Relaxed surfaces of BaIn2SbBi (R-3m)

Miller indices refer to the conventional cell with roughly a = 4.7 Å, c = 57.5 Å. A slab's termination, or an adsorbate's site, needn't be the most stable one. Unless it was free, the lattice is the bulk crystal's, which may come from another functional.

A (01-12) slab (6 Ba, 6 Bi, 12 In and 6 Sb atoms), relaxed in r2SCAN+rVV10:
30
Lattice="4.679 0 0 0 19.3578 0 0 0 27.4673" pbc="T T F"
In 0 3.373 8.079
Sb 2.339 1.406 8.661
Bi 0 11.553 8.672
In 2.339 13.146 9.38
Ba 0 18.475 9.566
Ba 2.339 8.685 9.731
Bi 0 6.174 10.463
Sb 2.339 15.694 10.634
In 2.339 2.042 11.421
In 2.339 4.864 11.735
In 0 11.828 11.733
In 0 14.609 12.106
Sb 0 0.651 12.607
Bi 2.339 10.402 12.779
Ba 0 7.982 13.734
Ba 2.339 17.661 13.734
Bi 2.339 5.563 14.688
Sb 0 15.314 14.86
In 0 1.356 15.362
In 0 4.137 15.734
In 2.339 11.101 15.733
In 2.339 13.923 16.047
Sb 2.339 0.271 16.833
Bi 0 9.791 17.004
Ba 2.339 7.28 17.737
Ba 0 16.848 17.901
In 2.339 2.819 18.087
Bi 0 4.412 18.796
Sb 2.339 14.559 18.806
In 0 12.592 19.389

A (0 1 -1 11) slab (16 Ba, 16 Bi, 32 In and 16 Sb atoms), relaxed in r2SCAN+rVV10 with the first 30 atoms held:
80
Lattice="9.3579 0 0 2.3395 24.2524 0 0 0 28.6337" pbc="T T F"
Sb 4.679 11.74 12.423
Sb 9.358 11.74 12.423
In 2.339 18.616 12.626
In 7.018 18.616 12.626
Ba 2.339 14.323 12.715
Ba 7.018 14.323 12.715
In 2.339 10.029 12.805
In 7.018 10.029 12.805
Sb 4.679 16.905 13.008
Sb 9.358 16.905 13.008
Bi 4.679 22.589 13.996
Bi 9.358 22.589 13.996
Ba 4.679 0.955 14.317
Ba 9.358 0.955 14.317
In 4.679 5.35 14.305
In 9.358 5.35 14.305
In 2.339 20.813 14.328
In 7.018 20.813 14.328
Bi 2.339 3.574 14.638
Bi 7.018 3.574 14.638
Sb 2.339 9.258 15.625
Sb 7.018 9.258 15.625
In 4.679 16.134 15.828
In 9.358 16.134 15.828
Ba 4.679 11.84 15.918
Ba 9.358 11.84 15.918
In 4.679 7.546 16.008
In 9.358 7.546 16.008
Sb 2.339 14.423 16.211
Sb 7.018 14.423 16.211
Ba 4.677 6.439 8.068
Bi 2.217 8.625 8.166
Bi 7.14 8.623 8.167
In 4.68 10.215 8.608
In 9.357 10.415 8.676
Sb 2.364 14.431 9.192
Sb 6.993 14.434 9.196
In 4.679 12.794 9.643
Ba 4.676 16.893 9.564
Ba 9.36 16.875 9.552
In 9.357 12.958 9.721
Sb 2.336 19.481 9.849
Sb 7.022 19.458 9.818
In 4.694 21.087 10.253
In 9.342 21.092 10.256
Bi 9.359 1.028 10.59
Bi 4.678 1.072 10.623
In 2.291 7.866 11.058
In 7.066 7.866 11.059
Ba 2.308 3.52 11.193
Ba 7.049 3.519 11.192
In 4.681 23.703 11.186
In 9.356 23.708 11.186
Bi 4.679 6.102 11.411
Bi 9.357 6.066 11.363
Bi 2.34 20.061 17.223
Bi 7.019 20.097 17.271
In 2.337 2.46 17.448
In 7.021 2.455 17.447
Ba 4.711 22.643 17.441
Ba 9.327 22.644 17.441
In 4.727 18.296 17.576
In 9.31 18.297 17.575
Bi 9.359 0.839 18.011
Bi 4.678 0.882 18.044
In 2.324 5.076 18.381
In 7.034 5.071 18.378
Sb 4.683 6.681 18.784
Sb 9.354 6.705 18.816
In 7.019 13.205 18.912
In 2.339 13.369 18.99
Ba 2.342 9.27 19.07
Ba 7.016 9.288 19.082
Sb 4.654 11.732 19.441
Sb 9.383 11.729 19.437
In 7.019 15.748 19.957
In 2.339 15.948 20.025
Bi 4.801 17.538 20.468
Bi 9.236 17.54 20.467
Ba 2.341 19.724 20.566
